Relaxed structures from a DFT study of B on Si's site next to C on O's site in SiO2 (P3221)

They can include metastable forms and reference structures, such as a clean host or a free molecule. Learned potentials proposed many of the starting structures, and made any amorphous part.

A periodic cell (BCO95Si47, charge +1), relaxed in HSE06:
144
Lattice="-12.4556 4.3147 0 -2.4911 -12.9442 0 7.4733 4.3147 10.9336" pbc="T T T"
Si -8.683 -6.403 0.022
Si -11.168 -2.094 0.012
Si -6.144 -2.141 0.008
B -13.602 -6.33 0.558
O -4.707 -10.46 0.695
O -7.263 -6.152 0.735
O -9.742 -1.855 0.711
O -12.21 2.559 0.723
O -7.276 2.662 0.7
O -2.302 -6.08 0.786
O -4.788 -1.72 0.769
O -12.31 -6.246 0.865
O -4.777 -6.99 1.015
O -9.78 -6.835 1.128
O -7.252 -2.606 1.084
O -12.265 -2.544 1.11
O -2.271 -2.438 1.074
O -9.732 1.806 1.09
O -4.779 1.855 1.066
O -2.17 -10.992 1.337
Si -6.146 -6.639 1.792
Si -8.654 -2.308 1.812
Si -3.674 -2.214 1.823
Si -11.144 2.051 1.827
Si -6.2 2.12 1.789
Si -3.702 -10.836 1.891
Si -11.141 -6.637 1.947
Si -1.207 -6.579 1.86
O -1.704 -7.956 2.543
O -9.153 -3.652 2.547
O -4.103 -3.614 2.493
O -11.637 0.668 2.487
O -6.712 0.743 2.451
O -1.638 0.705 2.533
O -6.632 -7.972 2.552
O -11.564 -8.003 2.666
O -5.914 -5.471 2.873
O -8.493 -1.132 2.902
O -6.05 3.227 2.948
O -3.647 -9.673 2.995
O -11.038 -5.433 2.996
O -1.054 -5.436 2.976
O -3.525 -1.086 2.965
O 1.477 -1.147 2.979
Si -5.031 -4.337 3.591
Si -0.128 -4.294 3.624
Si -7.565 -0.015 3.593
Si -2.597 0.031 3.648
Si -7.609 -8.616 3.66
Si -2.62 -8.635 3.691
Si -10.111 -4.298 3.669
Si -10.047 4.235 3.749
O -8.549 -7.474 4.305
O -6.009 -3.253 4.272
O -11.087 -3.18 4.296
O -1.08 -3.157 4.253
O -3.544 1.155 4.304
O -3.513 -7.531 4.438
O -8.514 1.025 4.376
O 1.457 1.016 4.445
O -1.661 -9.394 4.737
O -4.113 -4.992 4.746
O -6.569 -0.711 4.661
O -9.201 -4.968 4.821
O 0.78 -4.958 4.779
O -1.662 -0.635 4.778
O -4.241 3.638 4.828
O -9.119 3.526 4.859
Si 1.256 -6.351 5.429
Si -6.148 -2.09 5.375
Si -1.162 -2.03 5.402
Si -8.692 -6.357 5.461
Si -3.659 -6.336 5.506
Si -8.649 2.138 5.532
Si 1.305 2.219 5.511
Si -3.686 2.266 5.464
O -7.256 -6.106 6.148
O -4.748 -1.859 6.147
O -9.746 -1.807 6.078
O 0.286 -1.827 6.063
O -2.254 2.532 6.145
O -2.253 -6.07 6.236
O 2.723 2.494 6.221
O -7.236 2.327 6.282
O -7.259 -2.546 6.456
O -2.206 -2.5 6.54
O 0.233 -6.825 6.58
O -4.752 -6.745 6.625
O 2.723 -2.631 6.635
O -4.7 1.724 6.598
O 0.224 1.823 6.639
O -7.235 6.08 6.585
Si -8.682 -2.304 7.162
Si 1.275 -2.28 7.25
Si -3.626 -2.247 7.229
Si -1.177 -6.588 7.319
Si -6.202 -6.529 7.279
Si 3.807 2.017 7.316
Si -1.217 2.099 7.3
Si -6.097 1.961 7.354
O -9.161 -3.638 7.922
O -1.65 -7.973 7.989
O -4.033 -3.637 7.973
O 0.731 -3.603 7.982
O 3.364 0.64 8.018
O -1.695 0.745 8.033
O -4.157 5.076 8.044
O -6.455 0.57 8.134
O 3.929 -5.439 8.27
O -6.111 -5.288 8.348
O 1.369 -1.065 8.303
O -3.54 -1.103 8.361
O -5.971 3.172 8.411
O 3.952 3.172 8.435
O -1.141 3.293 8.383
O -1.041 -5.476 8.478
Si -5.069 -4.275 8.99
Si 2.401 -8.64 9.082
Si -0.119 -4.333 9.134
Si -7.417 -0.302 9.073
Si 2.447 -0.152 9.079
Si -2.613 -0.011 9.114
Si -5.073 4.304 9.13
Si -0.119 4.309 9.104
O -6.072 -2.807 9.208
O 1.479 -7.542 9.816
O -0.975 5.492 9.816
O -1.083 -3.28 9.879
C -6.416 -1.825 9.927
O 3.402 -1.154 9.919
O -3.597 1.029 9.855
O -6.02 5.384 9.858
O 1.649 0.912 9.986
O 0.786 3.47 10.145
O 0.908 -4.992 10.192
O 4.351 -3.693 10.188
O -1.682 -0.741 10.21
O -4.127 3.594 10.225
O 5.904 3.642 10.155
O -4.336 -4.928 10.255
Si 1.328 -6.369 10.915
Si 3.882 -2.308 10.927
Si 6.311 2.279 10.919
Si -1.209 6.641 10.924

A periodic cell (BCO95Si47, net moment 1 μB), relaxed in HSE06:
144
Lattice="-12.4556 4.3147 0 -2.4911 -12.9442 0 7.4733 4.3147 10.9336" pbc="T T T"
Si -6.131 -10.675 0.004
Si -8.696 -6.409 0.038
Si -6.158 -2.139 0.005
B -13.637 -6.286 0.549
O -4.705 -10.458 0.729
O -7.274 -6.145 0.746
O -9.759 -1.861 0.709
O -12.224 2.56 0.742
O -7.282 2.673 0.689
O -2.318 -6.084 0.777
O -4.804 -1.721 0.773
O -12.323 -6.287 0.869
O -4.788 -6.988 1.008
O -2.284 -2.444 1.045
O -9.781 -6.844 1.147
O -12.277 -2.551 1.091
O -7.268 -2.608 1.076
O -9.732 1.823 1.076
O -4.786 1.864 1.07
O -2.132 -10.919 1.46
Si -6.148 -6.637 1.792
Si -1.219 -6.584 1.842
Si -8.669 -2.309 1.808
Si -3.675 -2.211 1.813
Si -11.137 2.058 1.825
Si -6.213 2.131 1.779
Si -3.679 -10.808 1.921
Si -11.168 -6.651 1.936
O -6.725 0.754 2.444
O -1.712 -7.95 2.546
O -9.164 -3.651 2.549
O -4.095 -3.609 2.491
O -11.616 0.665 2.484
O -6.638 -7.965 2.56
O -1.624 0.729 2.567
O -11.543 -8.015 2.695
O -5.904 -5.469 2.874
O -1.051 -5.429 2.947
O -8.498 -1.129 2.891
O -3.511 -1.077 2.943
O -6.059 3.234 2.944
O -3.697 -9.639 3.032
O -11.045 -5.445 2.992
O 1.481 -1.151 2.989
Si -5.025 -4.332 3.591
Si -0.122 -4.298 3.607
Si -7.568 -0.015 3.587
Si -7.613 -8.618 3.665
Si -2.627 -8.627 3.695
Si -10.124 -4.312 3.663
Si -2.593 0.035 3.653
Si -10.042 4.23 3.759
O -1.071 -3.156 4.231
O -8.547 -7.481 4.323
O -11.108 -3.199 4.289
O -6.008 -3.246 4.256
O -3.558 1.137 4.321
O -8.519 1.018 4.376
O -3.485 -7.505 4.453
O 1.462 1.004 4.467
O -6.564 -0.713 4.643
O -1.662 -9.398 4.73
O -4.105 -4.977 4.748
O -9.203 -4.974 4.812
O 0.769 -4.974 4.766
O -1.673 -0.648 4.785
O -4.243 3.624 4.822
O -9.124 3.514 4.874
Si 1.252 -6.365 5.42
Si -6.147 -2.09 5.371
Si -1.177 -2.05 5.399
Si -8.685 -6.352 5.469
Si -3.655 -6.316 5.521
Si -8.652 2.125 5.54
Si 1.304 2.221 5.514
Si -3.701 2.255 5.476
O -9.748 -1.827 6.047
O -4.746 -1.86 6.134
O 0.268 -1.843 6.07
O -7.253 -6.1 6.156
O -2.266 2.518 6.155
O 2.718 2.505 6.23
O -2.252 -6.043 6.258
O -7.243 2.315 6.288
O -7.268 -2.555 6.428
O -2.223 -2.543 6.516
O -4.756 -6.753 6.612
O 0.227 -6.828 6.575
O 2.707 -2.644 6.628
O -4.714 1.727 6.61
O 0.22 1.834 6.642
O -7.237 6.094 6.591
Si -8.675 -2.27 7.157
Si -3.642 -2.292 7.229
Si -1.175 -6.582 7.328
Si -6.194 -6.518 7.294
Si 1.269 -2.281 7.25
Si 3.808 2.039 7.324
Si -1.222 2.096 7.308
Si -6.115 1.941 7.377
O 3.288 -7.914 7.924
O -4.047 -3.683 7.941
O -1.656 -7.971 7.986
O 0.729 -3.593 8.003
O -1.678 0.741 8.047
O 3.367 0.664 8.034
O -4.155 5.06 8.02
O 3.925 -5.358 8.187
O -6.463 0.578 8.164
O -3.508 -1.125 8.334
O 1.373 -1.048 8.283
O -6.098 -5.318 8.371
O -5.989 3.183 8.404
O 3.956 3.201 8.433
O -1.148 3.298 8.384
O -1.014 -5.489 8.499
Si -5.141 -4.19 9.013
Si 2.413 -8.614 9.084
Si -7.39 -0.366 9.114
Si 2.445 -0.145 9.078
Si -2.615 -0.032 9.106
Si -5.072 4.302 9.112
Si -0.13 4.319 9.105
Si -0.109 -4.333 9.156
O -6.096 -2.886 9.268
O 1.485 -7.532 9.836
O -3.591 1.023 9.838
O -6.002 5.393 9.848
O -0.977 5.503 9.814
O -1.08 -3.289 9.898
O 3.387 -1.149 9.922
C -6.492 -1.768 9.973
O 1.636 0.916 9.982
O 0.776 3.474 10.143
O 0.923 -4.982 10.214
O -4.338 -4.904 10.24
O 4.323 -3.697 10.173
O -1.689 -0.75 10.217
O -4.129 3.584 10.208
O 5.905 3.646 10.15
Si 3.873 -2.328 10.908
Si -3.705 2.208 10.928
Si 6.315 2.285 10.909
Si -1.223 6.682 10.898

A periodic cell (BCO95Si47, charge -1, net moment 2 μB), relaxed in HSE06:
144
Lattice="-12.4556 4.3147 0 -2.4911 -12.9442 0 7.4733 4.3147 10.9336" pbc="T T T"
Si -6.18 -10.67 0.014
Si -8.678 -6.372 0.011
Si -3.646 -6.444 0.006
Si -6.165 -2.066 0.01
Si -1.193 -2.051 0.013
O -12.148 -6.15 0.482
O -7.232 -6.112 0.683
O -9.745 -1.794 0.701
O -4.755 -1.774 0.729
O -12.229 2.515 0.722
O -7.263 2.56 0.722
O -4.814 -10.377 0.785
O -2.265 -6.089 0.758
C -2.105 -11.058 0.991
O -4.752 -6.864 1.106
O -12.228 -2.524 1.119
O -7.251 -2.506 1.117
O -2.263 -2.512 1.127
O -9.735 1.802 1.107
O -4.795 1.768 1.075
O -9.71 -6.825 1.155
Si -11.221 -6.541 1.7
Si -3.665 -10.867 1.831
Si -6.174 -6.585 1.803
Si -1.187 -6.587 1.846
Si -8.68 -2.259 1.818
Si -3.683 -2.255 1.834
Si -11.148 2.065 1.828
Si -6.192 2.055 1.814
O -11.676 -7.885 2.495
O -6.682 -7.934 2.519
O -9.154 -3.626 2.515
O -4.164 -3.635 2.507
O -11.613 0.691 2.532
O -6.688 0.686 2.505
O -1.701 0.701 2.528
O -1.694 -7.93 2.567
O -11.097 -5.366 2.835
O -6.032 -5.43 2.922
O -8.55 -1.107 2.942
O 1.443 -1.1 2.948
O -3.592 -9.737 3.01
O -1.02 -5.432 2.963
O -3.552 -1.119 2.967
O -6.021 3.182 2.953
Si -7.58 -8.649 3.649
Si -10.125 -4.339 3.593
Si -5.097 -4.326 3.626
Si -7.601 -0.008 3.638
Si -2.608 -0.001 3.647
Si -10.069 4.338 3.621
Si -2.627 -8.641 3.675
Si -0.084 -4.322 3.651
O -6.035 -3.218 4.318
O -1.03 -3.218 4.342
O -8.518 -7.579 4.396
O -3.556 -7.538 4.399
O -11.001 -3.217 4.356
O -8.528 1.094 4.356
O -3.561 1.072 4.377
O 1.446 1.086 4.385
O -9.199 -5.075 4.694
O -4.159 -5.008 4.745
O -6.651 -0.706 4.738
O -9.106 3.629 4.715
O -4.124 3.61 4.741
O -1.671 -9.327 4.783
O 0.857 -5.005 4.769
O -1.657 -0.695 4.75
Si -6.168 -2.071 5.447
Si -8.674 -6.384 5.465
Si -3.692 -6.359 5.487
Si 1.325 -6.377 5.476
Si -1.184 -2.061 5.454
Si -3.67 2.249 5.471
Si -8.652 2.271 5.452
Si 1.308 2.255 5.483
O -7.261 -6.072 6.174
O -2.265 -6.094 6.186
O -9.728 -1.794 6.218
O -4.749 -1.813 6.156
O 0.232 -1.794 6.17
O -7.234 2.517 6.172
O -2.244 2.501 6.174
O 2.729 2.526 6.194
O -7.246 -2.554 6.537
O -4.771 -6.781 6.605
O 0.228 -6.834 6.568
O -2.258 -2.533 6.551
O 2.722 -2.487 6.564
O -4.743 1.82 6.59
O 0.247 1.796 6.61
O -7.239 6.121 6.603
Si -1.186 -6.56 7.287
Si -6.193 -6.498 7.315
Si -8.629 -2.268 7.311
Si -3.676 -2.272 7.275
Si 1.304 -2.247 7.282
Si -6.171 2.056 7.3
Si -1.182 2.058 7.302
Si 3.796 2.069 7.312
O -1.665 -7.922 8
O -9.133 -3.643 7.986
O -4.122 -3.644 7.971
O 0.83 -3.606 8.004
O -6.635 0.699 8.005
O -1.651 0.705 8.027
O 3.32 0.704 8.02
O -4.176 5.074 8.022
O 4.018 -5.453 8.432
O -1.041 -5.403 8.397
O -6.065 -5.332 8.411
O -3.52 -1.088 8.354
O 1.428 -1.082 8.387
O -6.037 3.242 8.389
O -1.062 3.24 8.395
O 3.924 3.228 8.427
Si 2.389 -8.616 9.12
Si -0.118 -4.297 9.114
Si -5.113 -4.22 9.131
Si -2.616 -0.004 9.114
Si 2.398 -0.029 9.121
Si -5.105 4.335 9.113
Si -0.11 4.322 9.11
Si -7.435 -0.099 9.181
O 1.468 -7.494 9.815
O -1.067 -3.201 9.81
O -5.973 -3.073 9.776
O -3.551 1.112 9.802
O -6.055 5.416 9.837
O -1.031 5.417 9.839
O 4.042 -3.329 9.902
O 1.477 1.056 9.875
O -4.179 -5.002 10.207
O 0.8 -4.993 10.239
O -6.423 -0.761 10.193
O 3.341 -0.791 10.178
O -1.687 -0.692 10.238
O -4.176 3.621 10.223
O 0.832 3.591 10.197
O 5.795 3.624 10.242
B -6.008 -2.034 10.817
Si -3.697 2.252 10.928
Si -1.2 6.601 10.925

A periodic cell (BCO95Si47, charge +1), relaxed in DD-r2SCAN (41.7% exact exchange):
144
Lattice="-12.2604 4.2471 0 -2.4521 -12.7414 0 7.3562 4.2471 10.7833" pbc="T T T"
Si -3.506 -6.504 0.008
Si -8.529 -6.282 0.021
Si -6.027 -2.086 0.016
Si -10.972 -2.037 0.019
Si -8.53 2.303 0.003
O -4.579 -10.304 0.64
B -13.362 -6.237 0.563
O -7.092 -6.059 0.678
O -2.194 -5.974 0.744
O -9.528 -1.823 0.658
O -4.648 -1.693 0.722
O -11.965 2.512 0.671
O -7.11 2.611 0.665
O -12.071 -6.14 0.831
O -4.638 -6.872 1.069
O -7.079 -2.562 1.125
O -2.175 -2.41 1.12
O -9.529 1.775 1.129
O -4.649 1.822 1.101
O -9.571 -6.736 1.154
O -12.005 -2.504 1.152
O -2.093 -10.851 1.36
Si -6.037 -6.555 1.776
Si -1.161 -6.498 1.846
Si -8.502 -2.293 1.793
Si -3.597 -2.209 1.81
Si -10.96 1.994 1.808
Si -6.084 2.059 1.776
Si -3.629 -10.701 1.86
Si -10.947 -6.564 1.927
O -4.065 -3.609 2.42
O 0.773 -3.628 2.426
O -6.619 0.684 2.393
O -6.56 -7.889 2.48
O -1.696 -7.877 2.464
O -9.039 -3.634 2.478
O -1.645 0.647 2.465
O -11.405 -7.931 2.593
O -5.867 -5.421 2.888
O -8.388 -1.152 2.908
O -3.61 -9.567 2.978
O -10.879 -5.402 3.008
O -1.06 -5.399 2.993
O 1.414 -1.167 2.979
O -3.497 -1.121 2.978
O -5.982 3.131 2.957
Si -4.987 -4.268 3.548
Si -7.517 -8.483 3.616
Si -2.609 -8.499 3.632
Si -9.978 -4.234 3.624
Si -0.154 -4.229 3.587
Si -7.476 -0.013 3.553
Si -2.585 0.024 3.606
Si -9.924 4.168 3.7
O -8.442 -7.323 4.219
O -5.94 -3.15 4.176
O -10.95 -3.105 4.205
O -1.096 -3.08 4.175
O -3.516 1.167 4.219
O -3.49 -7.364 4.318
O 1.405 1.047 4.343
O -8.414 1.058 4.279
O -1.666 -9.196 4.716
O -4.083 -4.869 4.727
O -6.502 -0.654 4.656
O -9.069 -4.847 4.791
O 0.752 -4.844 4.753
O -1.654 -0.589 4.752
O -9.013 3.513 4.84
O -4.187 3.621 4.796
Si -6.041 -2.034 5.312
Si -1.133 -1.98 5.335
Si -8.542 -6.234 5.39
Si -3.595 -6.218 5.426
Si 1.243 -6.239 5.355
Si 1.294 2.212 5.436
Si -3.613 2.254 5.391
Si -8.505 2.131 5.461
O -9.548 -1.799 5.945
O 0.33 -1.807 5.939
O -7.095 -6.011 6.029
O -4.628 -1.825 6.036
O -2.168 2.495 6.021
O -2.174 -5.98 6.108
O 2.726 2.464 6.096
O -7.076 2.301 6.152
O -7.099 -2.52 6.415
O 0.273 -6.724 6.53
O -2.123 -2.457 6.501
O -4.576 1.706 6.549
O -7.076 5.989 6.534
O -4.634 -6.662 6.565
O 2.728 -2.594 6.591
O 0.268 1.791 6.59
Si -8.543 -2.309 7.059
Si 1.262 -2.28 7.147
Si -3.558 -2.241 7.143
Si -6.091 -6.465 7.179
Si -1.152 -6.511 7.219
Si -1.187 2.037 7.199
Si 3.754 1.961 7.214
Si -5.991 1.907 7.252
O -1.661 -7.89 7.843
O -9.048 -3.64 7.776
O -3.997 -3.632 7.83
O 0.696 -3.607 7.825
O 3.274 0.581 7.854
O -1.697 0.681 7.876
O -4.12 4.935 7.889
O -6.383 0.508 7.969
O 3.82 -5.407 8.187
O 1.306 -1.103 8.228
O -6.03 -5.27 8.277
O -3.516 -1.136 8.301
O -5.91 3.069 8.348
O -1.152 3.188 8.312
O -1.056 -5.435 8.4
O 3.857 3.071 8.366
Si -5.012 -4.227 8.879
Si -7.33 -0.319 8.938
Si 2.376 -0.161 8.949
Si 2.328 -8.515 8.962
Si -0.147 -4.271 9.006
Si -2.6 -0.014 8.993
Si -5.026 4.228 9.009
Si -0.148 4.234 8.985
O -5.997 -2.798 9.098
O 1.422 -7.388 9.643
O -1.092 -3.186 9.697
O -3.566 1.057 9.686
O -5.957 5.337 9.684
O -0.991 5.428 9.659
C -6.327 -1.806 9.795
O 3.333 -1.116 9.814
O 1.597 0.929 9.814
O 4.285 -3.627 10.039
O 0.76 3.455 10.048
O 0.867 -4.876 10.091
O -1.676 -0.684 10.115
O -4.087 3.58 10.131
O 5.778 3.622 10.062
O -4.272 -4.826 10.151
Si 1.322 -6.251 10.766
Si 6.225 2.26 10.775

A periodic cell (BCO95Si47, net moment 1 μB), relaxed in DD-r2SCAN (41.7% exact exchange):
144
Lattice="-12.2604 4.2471 0 -2.4521 -12.7414 0 7.3562 4.2471 10.7833" pbc="T T T"
Si -6.02 -10.493 0.006
Si -8.541 -6.286 0.035
Si -6.038 -2.081 0.014
Si -10.977 -2.045 0.003
B -13.389 -6.184 0.551
O -4.577 -10.307 0.677
O -7.102 -6.051 0.69
O -2.204 -5.976 0.736
O -9.539 -1.826 0.656
O -4.658 -1.7 0.724
O -11.974 2.507 0.685
O -7.114 2.62 0.655
O -12.08 -6.155 0.845
O -4.645 -6.863 1.064
O -7.09 -2.562 1.12
O -12.011 -2.509 1.136
O -2.182 -2.426 1.096
O -9.526 1.789 1.121
O -4.655 1.824 1.106
O -9.572 -6.746 1.168
O -2.054 -10.797 1.461
Si -6.037 -6.551 1.776
Si -1.168 -6.503 1.83
Si -8.512 -2.294 1.791
Si -3.593 -2.212 1.802
Si -10.952 1.997 1.807
Si -6.095 2.068 1.768
Si -3.599 -10.685 1.884
Si -10.969 -6.576 1.918
O -4.058 -3.607 2.424
O -11.466 0.614 2.426
O -6.629 0.693 2.388
O -6.561 -7.883 2.485
O -1.699 -7.875 2.462
O -9.047 -3.634 2.479
O -1.621 0.662 2.498
O -11.391 -7.946 2.61
O -5.86 -5.419 2.891
O -8.392 -1.149 2.901
O -3.643 -9.544 3.007
O -10.872 -5.424 3.016
O -1.054 -5.397 2.972
O 1.415 -1.173 2.988
O -3.479 -1.115 2.959
O -5.987 3.138 2.952
Si -7.478 -0.012 3.55
Si -7.516 -8.485 3.618
Si -2.61 -8.493 3.632
Si -4.983 -4.264 3.552
Si -9.981 -4.25 3.623
Si -0.145 -4.237 3.575
Si -2.575 0.023 3.614
Si -9.921 4.164 3.705
O -8.433 -7.329 4.236
O -10.965 -3.128 4.201
O -5.939 -3.144 4.167
O -1.086 -3.087 4.162
O -3.52 1.15 4.236
O -3.464 -7.341 4.321
O -8.417 1.053 4.281
O 1.41 1.039 4.36
O -6.497 -0.655 4.643
O -1.663 -9.196 4.711
O -4.079 -4.859 4.733
O 0.75 -4.863 4.744
O -9.057 -4.849 4.787
O -1.664 -0.61 4.765
O -9.017 3.507 4.848
O -4.182 3.608 4.787
Si 1.245 -6.257 5.348
Si -6.038 -2.033 5.312
Si -1.148 -2.006 5.341
Si -8.527 -6.229 5.399
Si -3.588 -6.206 5.437
Si -3.62 2.243 5.401
Si 1.298 2.217 5.437
Si -8.504 2.126 5.465
O -9.543 -1.825 5.914
O -7.082 -6.01 6.038
O -4.621 -1.826 6.023
O 0.313 -1.826 5.952
O -2.174 2.482 6.033
O -2.169 -5.962 6.124
O -7.076 2.305 6.148
O 2.727 2.477 6.099
O -7.101 -2.525 6.399
O 0.273 -6.729 6.528
O -2.141 -2.508 6.486
O -7.073 6.004 6.54
O -4.63 -6.681 6.554
O 2.72 -2.598 6.586
O -4.587 1.71 6.558
O 0.27 1.803 6.593
Si -8.534 -2.281 7.06
Si -3.576 -2.281 7.147
Si -6.076 -6.465 7.194
Si -1.146 -6.506 7.227
Si 1.262 -2.283 7.153
Si -1.185 2.036 7.208
Si 3.758 1.982 7.219
Si -6.008 1.891 7.266
O -1.661 -7.886 7.845
O -4.028 -3.662 7.816
O -9.051 -3.612 7.779
O 0.705 -3.603 7.847
O 3.277 0.604 7.863
O -1.673 0.678 7.891
O -4.115 4.911 7.864
O -6.403 0.515 7.975
O 3.803 -5.335 8.117
O 1.313 -1.091 8.218
O -6.011 -5.312 8.304
O -3.484 -1.15 8.275
O -5.924 3.075 8.344
O -1.151 3.193 8.316
O -1.03 -5.443 8.416
O 3.86 3.097 8.364
Si -5.092 -4.152 8.91
Si 2.375 -0.148 8.949
Si 2.341 -8.492 8.964
Si -0.135 -4.272 9.027
Si -7.306 -0.374 8.973
Si -2.599 -0.029 8.987
Si -5.023 4.225 8.992
Si -0.154 4.246 8.989
O -6.068 -2.894 9.176
O 1.429 -7.378 9.659
O -1.085 -3.189 9.711
O -3.556 1.057 9.668
O -5.94 5.345 9.668
O -0.994 5.437 9.659
C -6.393 -1.734 9.841
O 3.321 -1.089 9.83
O 1.579 0.943 9.801
O 4.254 -3.611 10.009
O 0.878 -4.868 10.117
O -4.274 -4.806 10.141
O -1.684 -0.69 10.124
O 0.755 3.467 10.054
O -4.089 3.575 10.119
O 5.772 3.621 10.065
Si 3.844 -2.264 10.773
Si 6.229 2.26 10.765
Si -1.186 6.586 10.765

A periodic cell (BCO95Si47, charge -1, net moment 2 μB), relaxed in DD-r2SCAN (41.7% exact exchange):
144
Lattice="-12.2604 4.2471 0 -2.4521 -12.7414 0 7.3562 4.2471 10.7833" pbc="T T T"
Si -6.07 -10.479 0.009
Si -3.576 -6.312 0.005
Si -8.531 -6.249 0.007
Si -6.058 -2.006 0.008
Si -1.163 -1.995 0.019
O -11.912 -6.043 0.441
O -7.075 -6.02 0.634
O -4.68 -10.211 0.72
O -2.178 -5.99 0.708
O -9.543 -1.763 0.654
O -4.632 -1.746 0.676
O -11.989 2.475 0.676
O -7.097 2.516 0.666
C -2.02 -10.937 1.019
O -4.63 -6.758 1.129
O -11.985 -2.486 1.147
O -7.088 -2.471 1.141
O -4.664 1.746 1.108
O -9.53 1.77 1.131
O -9.519 -6.713 1.17
O -2.179 -2.467 1.161
Si -11.034 -6.456 1.675
Si -3.6 -10.73 1.803
Si -6.066 -6.509 1.776
Si -1.155 -6.505 1.823
Si -8.529 -2.246 1.793
Si -3.618 -2.243 1.811
Si -10.956 2.009 1.804
Si -6.082 2.002 1.789
O -6.598 -7.86 2.442
O -11.512 -7.802 2.421
O -9.032 -3.611 2.444
O -4.129 -3.623 2.431
O -6.603 0.635 2.434
O -1.695 -7.843 2.498
O -11.449 0.637 2.462
O -1.724 0.648 2.451
O -10.953 -5.319 2.833
O -5.969 -5.39 2.918
O -8.439 -1.13 2.938
O 1.402 -1.123 2.946
O -5.962 3.097 2.95
O -3.557 -9.63 2.993
O -1.029 -5.383 2.961
O -3.539 -1.146 2.97
Si -9.996 -4.265 3.546
Si -7.492 -8.511 3.596
Si -2.619 -8.508 3.622
Si -5.049 -4.262 3.573
Si -0.11 -4.251 3.602
Si -7.505 -0.008 3.589
Si -2.612 -0.002 3.599
Si -9.932 4.27 3.572
O -5.971 -3.132 4.219
O -1.04 -3.12 4.24
O -8.411 -7.408 4.289
O -3.541 -7.39 4.301
O -10.857 -3.115 4.254
O -8.418 1.115 4.26
O -3.546 1.097 4.283
O 1.399 1.107 4.289
O -9.085 -4.945 4.677
O -4.121 -4.891 4.713
O 0.816 -4.879 4.748
O -6.565 -0.654 4.711
O -1.664 -0.638 4.723
O -8.978 3.615 4.689
O -4.09 3.598 4.717
O -1.674 -9.142 4.753
Si -8.528 -6.257 5.391
Si 1.316 -6.251 5.403
Si -3.628 -6.242 5.41
Si -6.058 -2.02 5.37
Si -1.153 -2 5.377
Si -3.602 2.241 5.399
Si 1.299 2.242 5.408
Si -8.501 2.256 5.381
O -4.623 -1.793 6.029
O 0.278 -1.755 6.041
O -2.159 2.467 6.044
O -7.103 -5.97 6.056
O -2.186 -6.005 6.056
O -9.528 -1.763 6.098
O -7.071 2.469 6.056
O 2.733 2.492 6.069
O 0.27 -6.73 6.518
O -7.083 -2.518 6.486
O -2.168 -2.495 6.503
O 2.725 -2.45 6.514
O -7.08 6.018 6.548
O -4.654 -6.676 6.556
O -4.614 1.797 6.552
O 0.291 1.767 6.559
Si -1.159 -6.485 7.184
Si -6.087 -6.414 7.219
Si -8.48 -2.255 7.215
Si -3.602 -2.263 7.174
Si 1.292 -2.234 7.179
Si -6.058 1.996 7.208
Si -1.153 2.003 7.199
Si 3.748 2.013 7.208
O -1.666 -7.846 7.848
O -9.014 -3.626 7.844
O -4.073 -3.637 7.825
O 0.781 -3.592 7.847
O -6.537 0.633 7.863
O 3.239 0.648 7.864
O -1.657 0.651 7.87
O -4.14 4.958 7.88
O -1.06 -5.363 8.318
O -5.997 -5.282 8.337
O -3.495 -1.115 8.277
O 1.377 -1.111 8.315
O -5.974 3.148 8.321
O -1.076 3.145 8.319
O 3.839 3.133 8.348
O 3.933 -5.409 8.359
Si 2.323 -8.483 8.996
Si -0.15 -4.232 8.984
Si -5.055 -4.148 9.004
Si -2.606 -0.006 8.987
Si 2.327 -0.025 8.994
Si -5.057 4.266 8.995
Si -0.142 4.256 8.985
Si -7.343 -0.096 9.062
O 1.412 -7.343 9.643
O -1.082 -3.115 9.638
O -5.89 -2.963 9.586
O -3.522 1.131 9.633
O 3.952 -3.222 9.713
O 1.419 1.092 9.687
O -5.993 5.369 9.674
O -1.049 5.382 9.654
O -4.141 -4.873 10.116
O 0.763 -4.875 10.127
O -6.363 -0.701 10.125
O 3.259 -0.722 10.086
O -1.676 -0.638 10.127
O -4.133 3.605 10.124
O 0.787 3.587 10.104
O 5.68 3.609 10.142
B -5.899 -1.98 10.671
Si -3.625 2.238 10.781
Si -1.17 6.523 10.773
